Relaxed structures from a DFT study of these cases:
- cleavage on the (110) plane of RuAl (Pm-3m)
- the (110) surface of RuAl (Pm-3m); cut between atomic planes 2.11 Å apart, with Ru and Al outermost on both sides

They can include metastable forms, forms that only their symmetry keeps from distorting, and reference structures, such as a clean host or a free molecule. Many lattices were held, and may come from another functional. Learned potentials proposed many of the starting structures, and made any amorphous part.

A slab (8 Al and 8 Ru atoms), relaxed in r2SCAN with the first 4 atoms held:
16
Lattice="2.981 0 0 0 4.2157 0 0 0 27.3" pbc="T T F"
Ru 0 0 12.574
Al 1.49 2.108 12.574
Al 1.49 0 14.681
Ru 0 2.108 14.681
Al 1.49 0 6.291
Ru 0 2.108 6.271
Ru 0 0 8.376
Al 1.49 2.108 8.367
Al 1.49 0 10.465
Ru 0 2.108 10.469
Ru 0 0 16.786
Al 1.49 2.108 16.79
Al 1.49 0 18.888
Ru 0 2.108 18.879
Ru 0 0 20.984
Al 1.49 2.108 20.964

A slab (8 Al and 8 Ru atoms, net moment 0.9 μB), relaxed in r2SCAN with the first 4 atoms held:
16
Lattice="2.981 0 0 0 4.2157 0 0 0 27.3" pbc="T T F"
Ru 0 0.001 12.574
Al 1.49 2.109 12.574
Al 1.49 0.001 14.681
Ru 0 2.109 14.681
Al 1.49 0.001 6.286
Ru 0 2.109 6.265
Ru 0 0.001 8.369
Al 1.49 2.109 8.368
Al 1.49 0.001 10.462
Ru 0 2.109 10.47
Ru 0 0.001 16.786
Al 1.49 2.109 16.793
Al 1.49 0.001 18.887
Ru 0 2.109 18.886
Ru 0 0.001 20.99
Al 1.49 2.109 20.969
